Relaxed structures: amorphous SiO2/HfO2 with an oxide layer of 50% Pa and 50% Ta

Each slab has the added oxide between SiO2 below and HfO2 above. Learned potentials melted, quenched and relaxed it. DFT then relaxed only its middle, for up to 12 steps.

A slab (Hf24O116Pa4Si24Ta4), relaxed in r2SCAN:
172
Lattice="10.5 0 0 0 10.5 0 0 0 30" pbc="T T F"
O 3.967 4.629 5.235
O 3.258 1.998 5.47
O 1.226 3.705 5.526
O 4.621 7.228 5.568
Si 2.859 3.557 5.83
O 6.643 5.344 5.898
Si 5.016 5.669 5.982
O 6.356 9.007 6.232
O 9.648 1.973 6.298
O 9.304 4.615 6.278
O 8.404 7.239 6.336
O 3.869 9.921 6.287
Si 10.417 3.417 6.509
Si 4.815 8.59 6.502
O 8.76 9.915 6.459
Si 3.644 0.997 6.717
Si 8.084 5.656 6.663
Si 7.81 8.662 6.864
Si 8.967 0.831 7.247
O 5.014 1.647 7.306
O 2.965 3.715 7.441
O 4.716 5.544 7.56
O 7.546 1.38 7.805
O 2.458 1.23 7.859
O 0.539 3.223 8.027
O 4.599 8.04 8.031
O 2.336 6.853 8.215
O 8.011 5.58 8.291
Si 2.073 2.758 8.393
O 9.85 0.458 8.541
Si 6.07 1.26 8.453
Si 3.93 6.607 8.457
O 7.625 8.585 8.497
O 5.637 10.237 8.821
O 10.43 6.488 9.015
O 0.984 8.976 9.107
Si 1.187 7.394 9.339
Si 9.068 5.836 9.576
O 5.752 2.268 9.655
Si 6.737 9.361 9.665
Si 0.125 10.174 9.701
O 2.493 3.317 9.798
O 4.192 6.315 10.005
O 7.502 0.047 10.504
O 1.127 0.671 10.514
O 9.49 4.523 10.482
O 8.692 6.966 10.695
O 6.113 8.409 10.8
O 9.77 9.419 10.881
O 9.131 2.034 10.957
O 0.924 7.355 11.012
Si 5.421 2.727 11.161
O 5.581 4.333 11.16
Si 2.588 3.456 11.376
Si 4.518 5.529 11.37
Si 9.87 7.857 11.45
Si 7.916 1.138 11.624
Si 9.822 3.386 11.592
O 3.881 2.481 11.69
O 1.023 3.082 11.794
O 3.068 4.922 11.855
O 6.568 1.99 12.043
Si 5.438 8.117 12.248
O 3.962 8.773 12.348
Ta 1.174 0.629 12.434
O 5.214 6.52 12.41
O 2.855 0.543 12.956
O 8.553 0.673 13.035
O 9.509 7.84 13.003
O 9.267 3.481 13.102
O 0.974 9.409 13.111
O 6.347 8.586 13.521
O 0.646 1.722 13.923
Ta 2.897 9.073 13.945
O 2.689 7.255 14.181
O 2.182 3.886 14.574
Hf 10.211 8.521 14.734
Pa 8.916 1.989 14.763
O 4.429 9.648 14.86
Si 5.944 9.059 15.036
Si 1.498 2.535 15.118
O 0.206 6.644 15.258
Hf 2.22 5.689 15.416
O 9.649 10.461 15.428
O 7.394 3.082 15.525
O 1.565 9.219 15.548
O 6.996 10.125 15.629
O 2.377 1.383 15.814
O 0.211 2.912 16.02
O 4.145 5.664 15.952
O 5.812 7.874 16.146
O 8.841 8.136 16.262
O 7.476 5.61 16.643
Hf 9.518 6.207 16.918
Ta 5.609 6.139 17.039
Ta 8.421 10.044 17.047
O 8.477 1.459 17.124
O 1.152 5.434 17.099
O 3.607 9.556 17.306
Pa 1.884 0.064 17.412
Hf 7.518 3.438 17.493
O 2.876 3.256 17.666
O 9.348 4.272 17.688
O 5.657 4.345 17.843
O 10.082 9.531 18.046
Hf 0.927 3.718 18.152
O 4.112 6.824 18.342
O 0.594 1.619 18.396
O 7.059 9.93 18.433
O 6.534 7.087 18.678
O 6.519 2.205 18.839
O 9.937 6.846 18.797
Pa 5.032 8.84 18.83
O 3.271 1.02 18.939
Pa 4.178 3.263 19.239
O 2.398 4.797 19.613
O 3.112 8.765 19.788
Hf 10.049 8.726 19.946
O 0.033 3.77 19.964
O 8.117 4.937 20.228
Hf 3.174 6.518 20.241
Hf 6.978 0.909 20.282
O 1.009 10.123 20.29
O 8.857 10.354 20.273
Hf 10.324 1.496 20.352
O 4.896 5.042 20.371
O 5.214 10.235 20.41
Hf 9.929 5.621 20.482
Hf 6.588 6.118 20.452
Hf 2.973 0.185 20.679
O 1.199 7.232 20.804
O 4.905 2.229 20.914
O 8.456 2.212 20.922
O 5.042 7.537 20.89
O 8.617 7.484 20.917
O 1.696 1.968 20.975
O 3.232 0.979 22.54
O 6.729 0.981 22.538
O 10.227 0.979 22.535
O 3.231 6.229 22.538
O 6.725 6.23 22.54
O 10.23 6.228 22.535
O 3.233 3.506 22.731
O 6.726 3.507 22.732
O 10.231 3.504 22.73
O 3.232 8.756 22.731
O 6.728 8.758 22.73
O 10.229 8.756 22.73
Hf 1.482 2.39 23.018
Hf 4.979 2.389 23.022
Hf 8.478 2.39 23.02
Hf 1.48 7.641 23.017
Hf 4.98 7.639 23.021
Hf 8.479 7.641 23.02
Hf 3.231 4.976 24.122
Hf 6.729 4.975 24.124
Hf 10.231 4.976 24.119
Hf 3.232 10.225 24.122
Hf 6.73 10.226 24.122
Hf 10.231 10.228 24.12
O 1.476 1.021 24.492
O 4.984 1.02 24.498
O 8.482 1.02 24.495
O 1.483 3.828 24.546
O 8.479 3.826 24.546
O 1.477 6.27 24.489
O 4.98 6.269 24.496
O 8.481 6.267 24.49
O 1.482 9.08 24.544
O 4.981 9.077 24.549
O 8.479 9.078 24.546
O 4.978 3.825 24.553

A slab (Hf24O116Pa4Si24Ta4), relaxed in r2SCAN:
172
Lattice="10.5 0 0 0 10.5 0 0 0 30" pbc="T T F"
O 2.502 4.258 5.172
O 5.231 5.897 5.394
O 10.445 3.09 5.59
Si 3.899 4.96 5.821
O 7.493 2.953 6.016
O 4.702 3.563 6.149
O 7.966 6.501 6.051
Si 1.437 3.488 6.185
Si 9.06 3.06 6.531
Si 6.396 6.218 6.538
O 0.376 6.528 6.564
O 2.119 2.193 6.849
O 3.147 6.063 6.794
Si 6.14 3.351 6.898
Si 9.309 6.097 6.934
O 9.16 4.525 7.175
O 5.918 7.503 7.394
O 1.319 4.409 7.545
O 6.425 4.864 7.475
Si 1.668 5.991 7.484
O 9.197 1.808 7.564
O 5.834 2.175 7.968
O 5.696 10.062 8.132
O 3.481 0.656 8.214
Si 2.323 1.757 8.402
O 9.209 6.753 8.382
Si 5.029 0.92 8.632
Si 6.169 8.598 8.553
O 7.749 8.847 8.745
O 0.892 1.212 8.923
Si 9.854 1.72 9.046
O 1.892 6.64 8.964
Si 8.926 7.957 9.41
O 2.884 2.632 9.695
O 10.474 8.368 9.711
O 9.862 3.133 9.841
O 5.356 8.095 9.845
O 9.057 0.681 9.979
Si 0.85 7.045 10.15
O 4.894 1.012 10.248
O 0.1 5.628 10.322
Si 9.706 4.401 10.812
O 8.159 4.9 10.762
Si 3.745 1.982 10.945
O 8.425 7.502 10.878
O 7.261 2.253 11.143
Si 8.258 0.986 11.34
Si 5.13 7.626 11.364
O 4.702 3.123 11.608
Si 7.78 6.23 11.601
O 3.794 6.776 11.589
O 1.394 7.396 11.629
O 7.444 10.118 11.64
O 6.215 6.497 11.716
O 2.931 1.21 12.117
Si 6.105 2.623 12.232
O 5.17 8.973 12.3
O 10.127 4.142 12.361
Si 2.497 6.599 12.513
O 9.175 1.345 12.634
O 2.06 5.057 12.794
Si 6.29 10.057 12.77
O 5.878 1.163 13.005
O 8.262 5.959 13.123
O 6.606 3.807 13.184
Si 0.786 4.309 13.5
O 0.951 2.693 13.865
O 2.76 7.359 13.919
Si 7.331 4.987 14.026
O 6.837 9.605 14.219
Pa 2.658 0.93 14.304
Ta 9.813 1.516 14.421
O 0.512 0.178 14.471
O 3.67 2.695 14.594
O 0.437 5.181 14.834
O 6.297 5.977 14.753
O 4.513 0.178 14.99
O 8.145 4.184 15.148
O 8.083 1.228 15.326
Ta 6.283 0.318 15.634
O 4.005 5.168 15.743
Ta 3.138 7.748 15.728
O 2.554 9.421 15.86
O 10.067 2.668 15.968
Si 5.408 5.923 16.087
O 5.904 2.174 16.336
O 2.353 1.609 16.442
O 4.936 7.46 16.369
O 9.869 7.416 16.494
Pa 3.897 3.209 16.627
Ta 0.294 5.961 16.63
O 2.051 6.791 16.84
Pa 7.959 3.122 16.95
O 10.009 0.363 17.249
O 6.078 4.934 17.213
O 6.236 9.947 17.195
O 2.037 4.017 17.323
O 9.443 4.819 17.431
Hf 0.691 2.212 17.57
O 9.293 2.595 18.522
O 6.985 3.124 18.907
O 4.147 3.409 18.947
O 0.739 5.953 18.919
Pa 9.537 9.922 18.942
O 7.708 0.597 19.035
O 1.16 0.858 19.034
O 4.276 0.716 19.072
O 4.205 5.924 19.123
O 7.722 8.539 19.103
O 0.968 8.761 19.116
O 4.235 8.697 19.157
O 0.876 3.414 19.36
Hf 2.511 4.779 19.446
O 7.792 5.651 19.369
Hf 6.003 9.951 19.351
Hf 5.923 4.83 19.451
Hf 9.625 4.757 19.512
Hf 2.661 10.002 19.552
Hf 7.807 2.034 20.53
Hf 4.333 2.103 20.646
Hf 0.777 7.418 20.649
O 9.606 0.914 20.717
Hf 7.79 7.299 20.68
Hf 4.258 7.352 20.666
O 6.06 0.97 20.85
Hf 0.827 1.992 20.786
O 2.443 6.24 20.873
O 9.637 6.226 20.926
O 5.974 6.27 20.92
O 2.606 0.93 21.041
O 9.547 8.729 21.015
O 2.637 3.527 21.103
O 9.403 3.463 21.099
O 5.906 3.551 21.099
O 6.019 8.765 21.081
O 2.543 8.758 21.154
O 0.772 2.364 22.778
O 4.269 2.364 22.778
O 7.772 2.366 22.777
O 0.773 7.614 22.78
O 4.271 7.614 22.781
O 7.775 7.615 22.78
O 0.778 4.891 22.974
O 4.276 4.89 22.974
O 7.777 4.893 22.972
O 0.776 10.14 22.974
O 4.275 10.14 22.974
O 7.776 10.141 22.971
Hf 2.526 3.775 23.264
Hf 6.027 3.777 23.261
Hf 9.526 3.778 23.262
Hf 2.525 9.026 23.265
Hf 6.026 9.028 23.263
Hf 9.525 9.027 23.264
Hf 0.776 1.113 24.362
Hf 4.277 1.113 24.362
Hf 7.777 1.113 24.36
Hf 0.778 6.362 24.364
Hf 4.278 6.361 24.364
Hf 7.778 6.362 24.363
O 2.522 2.405 24.737
O 6.023 2.407 24.733
O 9.523 2.407 24.733
O 2.523 7.655 24.739
O 6.024 7.656 24.735
O 9.526 7.657 24.737
O 2.529 5.214 24.789
O 6.029 5.215 24.788
O 9.527 5.215 24.787
O 2.527 10.464 24.788
O 6.028 10.465 24.787
O 9.526 10.465 24.787

A slab (Hf24O116Pa4Si24Ta4), relaxed in r2SCAN:
172
Lattice="10.5 0 0 0 10.5 0 0 0 30" pbc="T T F"
O 4.016 4.548 5.453
O 9.2 5.596 5.525
O 5.059 8.904 5.534
O 1.372 5.433 5.573
O 3.246 7.139 5.633
O 6.581 5.103 5.659
O 7.426 7.683 5.699
O 5.934 2.507 5.817
O 7.062 10.428 5.771
O 8.515 2.015 5.92
O 2.529 9.743 5.911
Si 2.9 5.617 6.041
O 0.161 3.307 6.093
Si 5.436 4.038 6.125
Si 7.759 6.128 6.108
O 0.315 0.647 6.223
Si 0.003 4.905 6.246
Si 3.629 8.592 6.205
Si 6.535 8.962 6.2
Si 7.073 1.446 6.351
Si 9.963 1.967 6.623
Si 1.467 10.311 6.996
O 5.168 4.098 7.74
O 2.956 5.472 7.666
O 7.894 6.068 7.719
O 0.84 8.974 7.715
O 10.377 5.223 7.845
O 3.792 8.636 7.841
O 6.391 8.9 7.839
O 7.075 1.338 7.969
O 2.117 0.875 8.07
O 9.82 1.981 8.243
O 5.305 6.587 8.199
O 4.625 1.343 8.549
Si 4.356 5.309 8.464
Si 5.158 8.145 8.582
Si 9.157 5.873 8.698
Si 0.013 8.747 9.113
Si 3.225 0.997 9.223
O 9.683 7.351 9.191
O 9.578 10.063 9.247
Si 6.116 1.537 9.253
Si 9.694 1.144 9.611
O 8.652 4.846 9.843
O 6.521 2.99 9.887
O 3.937 5.197 10.009
O 3.205 10.1 10.027
O 5.125 8.267 10.188
O 2.93 2.145 10.325
O 0.972 8.798 10.419
O 6.264 0.422 10.46
O 0.436 1.683 10.453
Si 7.419 4.135 10.631
O 8.507 1.418 10.654
O 6.319 5.268 10.947
Si 2.173 9.572 11.162
Si 1.715 1.865 11.372
Si 4.782 5.236 11.389
Si 7.486 0.533 11.584
Si 4.611 8.15 11.706
O 3.033 8.47 11.982
O 1.869 0.388 12.065
O 7.99 3.751 12.078
O 4.693 6.617 12.235
O 8.249 9.747 12.229
O 4.138 4.101 12.332
O 1.633 3.116 12.363
O 6.967 1.476 12.815
O 5.473 8.953 12.801
Si 2.673 4.154 13.056
O 2.101 5.66 13.094
O 0.626 8.506 13.208
Si 7.587 2.878 13.374
O 7.493 7.382 13.7
Pa 9.206 8.481 13.796
O 8.976 2.603 14.14
O 6.522 3.664 14.338
Hf 1.846 7.23 14.269
Ta 5.755 7.962 14.454
O 2.87 3.601 14.552
O 1.339 0.942 14.736
O 10.4 6.708 14.847
O 3.863 7.841 14.804
O 9.281 10.328 15.163
O 6.441 9.338 15.447
Hf 10.176 1.868 15.45
O 5.842 6.247 15.492
O 1.764 8.824 15.836
O 2.503 5.869 15.927
Ta 6.315 4.523 16.054
Ta 2.114 0.194 16.248
O 8.22 4.774 16.18
O 0.683 3.406 16.347
O 8.62 7.972 16.292
Ta 2.606 3.997 16.369
O 3.084 1.977 16.562
O 6.482 2.388 16.733
Hf 9.538 6.244 16.661
O 4.49 4.094 16.83
O 3.878 10.132 16.846
Pa 8.068 10.008 16.871
O 8.866 1.663 17.008
Pa 3.302 7.687 17.28
O 0.796 0.906 17.368
O 0.813 6.902 17.456
Pa 4.838 1.532 17.824
O 5.135 8.074 17.994
O 6.644 4.744 18.095
Hf 7.779 2.966 18.314
O 6.545 10.285 18.316
O 2.112 3.781 18.446
O 9.583 4.085 18.459
O 9.472 9.494 18.526
O 2.06 8.995 18.621
Hf 0.468 2.547 18.706
O 9.107 6.669 18.813
O 3.268 6.306 18.895
Hf 0.26 7.901 19.052
O 3.48 1.137 19.321
O 6.01 2.535 19.269
O 8.924 1.794 19.55
Hf 5.942 8.697 19.794
Hf 5.918 4.896 20.022
O 6.21 6.797 20.043
O 0.816 1.08 20.054
Hf 2.363 5.027 20.087
Hf 9.53 5.206 20.162
Hf 2.41 10.25 20.199
Hf 9.402 0.043 20.279
O 0.751 6.389 20.312
O 0.6 3.829 20.565
O 4.117 4.187 20.64
O 7.746 4.189 20.557
O 4.163 9.145 20.633
O 0.549 9.175 20.714
O 7.738 9.289 20.657
O 2.412 5.161 22.31
O 5.914 5.162 22.309
O 9.412 5.161 22.308
O 2.411 10.414 22.321
O 5.914 10.412 22.319
O 9.41 10.413 22.324
O 2.412 2.632 22.508
O 5.91 2.634 22.509
O 9.411 2.634 22.51
O 2.412 7.887 22.513
O 5.911 7.886 22.513
O 9.412 7.886 22.514
Hf 0.662 3.748 22.791
Hf 4.161 3.747 22.793
Hf 7.66 3.748 22.791
Hf 0.662 9.001 22.806
Hf 4.162 8.999 22.803
Hf 7.662 9 22.804
Hf 2.411 1.164 23.903
Hf 5.911 1.162 23.902
Hf 9.41 1.166 23.905
Hf 2.411 6.409 23.895
Hf 5.911 6.409 23.895
Hf 9.411 6.408 23.896
O 0.662 2.309 24.32
O 4.16 2.307 24.324
O 7.659 2.309 24.321
O 0.661 5.113 24.265
O 4.163 5.113 24.266
O 7.664 5.114 24.266
O 0.662 7.553 24.325
O 4.16 7.553 24.325
O 7.659 7.554 24.324
O 0.662 10.367 24.28
O 4.166 10.365 24.277
O 7.66 10.367 24.28

A slab (Hf24O116Pa4Si24Ta4), relaxed in r2SCAN:
172
Lattice="10.5 0 0 0 10.5 0 0 0 30" pbc="T T F"
O 4.233 2.712 5.321
O 6.726 3.791 5.251
O 1.91 1.123 5.71
O 9.252 4.657 5.747
Si 5.255 3.833 5.936
O 4.84 5.424 5.915
O 0.233 6.815 6.064
O 0.331 9.541 6.086
Si 3.357 1.663 6.237
Si 7.985 3.82 6.279
O 4.16 0.255 6.465
O 8.543 8.26 6.539
O 8.288 2.269 6.597
Si 10.364 5.351 6.702
Si 10.164 8.204 6.699
Si 1.011 0.326 6.812
O 1.026 4.237 6.845
O 6.202 9.382 6.938
O 4.175 7.852 7.071
Si 4.406 6.244 7.28
Si 4.647 9.438 7.318
O 10.489 1.35 7.517
O 2.946 2.609 7.518
O 5.408 3.419 7.532
Si 7.622 9.087 7.592
O 7.623 4.59 7.669
O 3.037 5.492 7.671
Si 8.918 1.454 7.835
Si 2.288 4.052 7.846
O 8.337 10.475 7.929
O 1.908 10.267 8.036
O 9.9 5.67 8.234
O 10.433 8.205 8.313
Si 6.268 4.406 8.522
O 5.475 5.844 8.489
O 4.267 9.809 8.859
O 7.386 8.302 8.977
O 8.599 2.178 9.233
Si 10.288 6.881 9.24
O 1.96 3.947 9.393
Si 2.784 10.296 9.362
O 6.684 3.925 9.98
O 2.504 1.206 10.112
O 1.035 6.31 10.122
O 9.162 7.046 10.361
Si 7.69 2.739 10.483
Si 7.914 8.039 10.498
O 2.448 9.213 10.526
Si 1.726 4.932 10.639
O 6.609 1.675 11.066
O 8.441 9.408 11.21
O 3.119 5.413 11.335
O 6.882 7.193 11.444
O 4.678 10.482 11.456
O 4.479 8.069 11.618
O 8.672 3.303 11.653
O 1.063 3.846 11.658
Si 3.527 9.352 11.739
Si 5.263 1.396 11.943
O 0.012 0.547 12.046
Pa 1.855 1.851 12.018
O 4.029 2.42 12.059
Si 9.434 9.895 12.428
Si 5.669 7.439 12.481
Si 3.247 6.024 12.819
O 2.491 7.432 12.982
O 10.233 8.596 13.048
O 2.692 10.017 13.003
Si 8.834 3.618 13.247
O 4.866 6.167 13.178
O 5.857 1.2 13.483
O 9.886 4.842 13.606
O 6.232 8.531 13.557
O 8.428 10.303 13.681
O 7.275 3.792 13.775
O 2.321 5.087 13.827
O 1.818 2.216 14.027
O 9.447 2.363 14.079
Hf 1.599 8.709 14.172
Si 0.771 5.263 14.416
Ta 6.503 10.116 14.613
O 0.53 6.822 14.807
Ta 6.062 2.84 14.937
O 4.192 2.726 15.098
Pa 9.1 7.976 15.172
O 7.686 6.491 15.338
O 0.087 9.722 15.342
O 7.055 1.426 15.641
O 5.017 9.832 15.637
O 0.958 4.312 15.729
Pa 9.597 1.135 15.767
Ta 2.327 2.954 15.811
O 2.607 8.426 15.85
O 7.672 9.374 15.897
O 6.142 4.099 16.313
O 1.208 1.707 16.547
O 9.089 2.996 16.918
Hf 6.643 5.888 16.922
O 5.22 7.225 16.984
Hf 4.04 8.791 17.045
O 9.577 7.722 17.152
O 3.189 3.735 17.389
O 3.615 0.383 17.584
O 9.041 0.362 17.572
O 8.434 5.595 17.938
Pa 9.462 3.914 18.643
O 5.889 5.242 18.856
O 5.669 9.579 18.892
Hf 4.149 4.145 19.039
O 0.485 5.527 18.956
Hf 9.727 7.233 19.05
O 0.399 9.061 19.108
Ta 4.211 0.293 19.27
O 10.422 1.959 19.261
O 5.065 2.108 19.265
O 3.233 8.909 19.293
Hf 9.483 0.03 19.413
O 8.404 8.704 19.69
O 3.315 5.806 19.792
O 7.825 3.479 20.008
O 2.636 3.436 20.236
O 8.634 6.099 20.378
O 2.7 0.572 20.49
O 7.854 0.568 20.467
Hf 1.628 5.397 20.622
Hf 6.807 5.519 20.628
Hf 1.716 9.129 20.556
Hf 6.686 9.164 20.567
Hf 1.298 2.08 20.714
Hf 6.54 2.115 20.681
O 0.753 7.291 20.997
O 5.93 7.332 21.074
O 0.284 0.198 21.155
O 5.418 0.282 21.171
O 0.265 3.834 21.166
O 5.517 3.881 21.187
O 1.529 2.061 22.791
O 6.779 2.064 22.791
O 1.527 5.551 22.793
O 6.778 5.554 22.793
O 1.525 9.052 22.789
O 6.775 9.057 22.787
O 4.251 2.054 22.991
O 9.5 2.055 22.985
O 4.249 5.552 22.992
O 9.499 5.554 22.989
O 4.247 9.05 22.985
O 9.498 9.055 22.979
Hf 0.113 0.305 23.271
Hf 5.361 0.302 23.273
Hf 0.115 3.804 23.275
Hf 5.366 3.804 23.279
Hf 0.112 7.304 23.272
Hf 5.361 7.301 23.275
Hf 2.777 2.051 24.378
Hf 8.027 2.053 24.375
Hf 2.775 5.549 24.38
Hf 8.027 5.554 24.378
Hf 2.774 9.048 24.376
Hf 8.026 9.054 24.371
O 1.479 0.305 24.745
O 6.73 0.307 24.744
O 1.478 7.301 24.748
O 6.731 7.308 24.746
O 3.919 0.296 24.798
O 9.171 0.302 24.796
O 1.482 3.804 24.753
O 3.925 3.799 24.805
O 6.733 3.807 24.754
O 9.175 3.802 24.799
O 3.92 7.301 24.803
O 9.171 7.307 24.797

A slab (Hf24O116Pa4Si24Ta4), relaxed in r2SCAN:
172
Lattice="10.5 0 0 0 10.5 0 0 0 31" pbc="T T F"
O 2.177 1.953 5.496
O 4.917 3.121 5.758
O 10.025 1.533 5.914
O 7.594 2.522 6.01
O 1.139 9.95 6.016
O 7.888 10.375 6.143
Si 1.027 1.058 6.274
Si 3.613 2.255 6.269
O 4.228 0.771 6.443
O 7.317 7.693 6.54
Si 8.544 1.323 6.559
Si 6.32 3.353 6.595
O 6.665 4.953 6.602
O 0.892 7.412 6.754
O 9.104 5.886 6.875
O 3.289 8.769 6.894
O 0.946 4.78 7.097
Si 1.653 8.799 7.063
Si 7.343 9.203 7.143
Si 7.544 6.204 7.182
Si 0.102 6.146 7.404
Si 4.272 9.977 7.412
O 5.803 9.532 7.535
O 3.107 3.1 7.569
O 1.308 1.248 7.88
O 6.145 2.661 8.073
Si 2.081 4.221 8.104
O 8.712 1.345 8.203
O 8.376 9.32 8.423
O 3.034 5.487 8.46
O 1.35 9.315 8.605
O 3.615 0.023 8.797
O 7.179 6.339 8.761
Si 2.012 0.276 8.991
O 10.498 6.438 8.984
Si 8.544 0.18 9.327
O 5.258 4.577 9.302
O 1.118 4.013 9.436
Si 5.574 3.043 9.567
Si 4.178 5.715 9.588
O 5.046 7.077 9.808
Si 0.176 5.209 10.115
O 7.177 0.328 10.162
Si 6.618 6.786 10.21
O 9.817 0.179 10.32
O 4.23 2.375 10.288
O 1.933 1.068 10.387
O 6.766 2.807 10.639
O 9.277 4.663 10.743
O 3.592 5.449 11.037
O 7.31 8.02 11.045
Si 2.948 2.015 11.228
O 6.834 5.545 11.256
Si 7.018 1.383 11.387
O 1.02 5.699 11.418
O 2.28 3.36 11.841
Si 9.629 0.246 11.943
Si 2.368 4.979 11.927
Si 8.239 5.098 11.958
O 8.411 1.282 12.212
O 5.762 1.027 12.282
Si 8.205 8.018 12.434
O 9.3 9.219 12.388
O 3.09 1.111 12.637
O 8.861 6.519 12.55
O 0.392 0.904 12.705
O 7.996 4.013 13.14
O 2.797 5.517 13.387
Si 1.765 0.496 13.456
O 1.687 9.383 13.531
O 7.421 8.253 13.846
Hf 5.067 1.333 14.066
O 4.487 3.289 14.126
O 4.568 9.91 14.28
O 5.765 6.063 14.491
O 0.64 7.192 14.495
O 6.958 1.803 14.556
Ta 4.203 5.077 14.554
Si 1.404 8.565 14.905
O 1.933 1.033 14.962
Ta 7.661 3.429 15.066
O 8.542 5.316 15.248
O 0.954 4.403 15.428
Ta 10.338 5.851 15.546
O 2.861 8.198 15.507
Pa 7.165 7.34 15.744
Ta 4.191 9.474 16.045
O 3.413 5.543 16.119
O 0.557 9.399 16.054
O 4.926 0.937 16.308
O 6.199 3.747 16.261
O 8.842 2.822 16.374
O 9.299 7.39 16.402
O 3.001 2.78 16.573
O 5.469 8.348 16.658
Pa 1.792 1.219 17.142
O 7.961 9.342 17.063
Hf 2.118 4.502 17.283
O 0.516 5.897 17.359
O 6.961 6.211 17.418
O 2.882 10.008 17.359
Pa 5.202 2.545 17.795
Pa 9.701 8.983 17.793
O 0.715 3.065 17.936
O 3.967 4.261 18.22
O 10.307 0.772 18.334
Hf 9.175 2.623 18.401
O 7.217 1.753 18.591
O 3.581 1.54 18.698
O 8.979 4.585 19.081
O 0.831 7.87 19.166
Hf 7.191 5.78 19.322
O 8.828 7.282 19.307
O 2.017 5.227 19.372
Hf 0.12 5.921 19.369
O 5.933 4.29 19.649
O 5.313 6.842 19.59
O 5.338 10.025 19.868
O 8.85 9.971 19.929
Hf 4.078 5.194 19.976
O 1.832 10.123 19.952
Hf 7.012 0.608 20.39
Hf 3.583 0.658 20.53
O 9.092 2.112 20.48
Hf 0.153 0.614 20.564
O 5.372 1.918 20.697
O 1.812 2.004 20.738
Hf 1.741 8.282 21.027
Hf 5.259 8.249 21.053
Hf 8.792 8.231 21.147
O 7.31 6.54 21.274
O 0.138 6.609 21.289
O 3.465 6.687 21.288
O 7.043 9.188 21.475
O 3.553 9.257 21.488
O 0.083 9.285 21.623
O 3.741 4.08 21.826
O 0.139 3.979 22.131
O 7.167 3.913 22.202
O 7.227 1.367 22.359
O 0.083 1.455 22.461
O 3.623 1.518 22.455
Hf 1.853 2.925 22.544
Hf 5.445 2.906 22.537
Hf 8.913 2.952 22.587
O 1.873 7.398 23.023
O 5.375 7.397 23.017
O 8.887 7.393 23.021
Hf 0.145 5.86 23.221
Hf 3.645 5.863 23.219
Hf 7.15 5.861 23.219
O 1.894 4.874 23.718
O 5.395 4.877 23.716
O 8.894 4.87 23.726
O 1.878 9.968 23.699
O 5.384 9.969 23.687
O 8.878 9.964 23.702
Hf 0.124 0.566 24.246
Hf 3.625 0.569 24.236
Hf 7.126 0.568 24.248
O 1.884 1.904 24.401
O 5.382 1.904 24.404
O 8.885 1.9 24.419
Hf 1.881 8.3 24.828
Hf 5.382 8.305 24.823
Hf 8.884 8.296 24.829
O 0.135 7.046 24.966
O 3.634 7.049 24.96
O 7.135 7.051 24.957
O 0.13 9.486 25.548
O 3.637 9.491 25.539
O 7.124 9.489 25.548
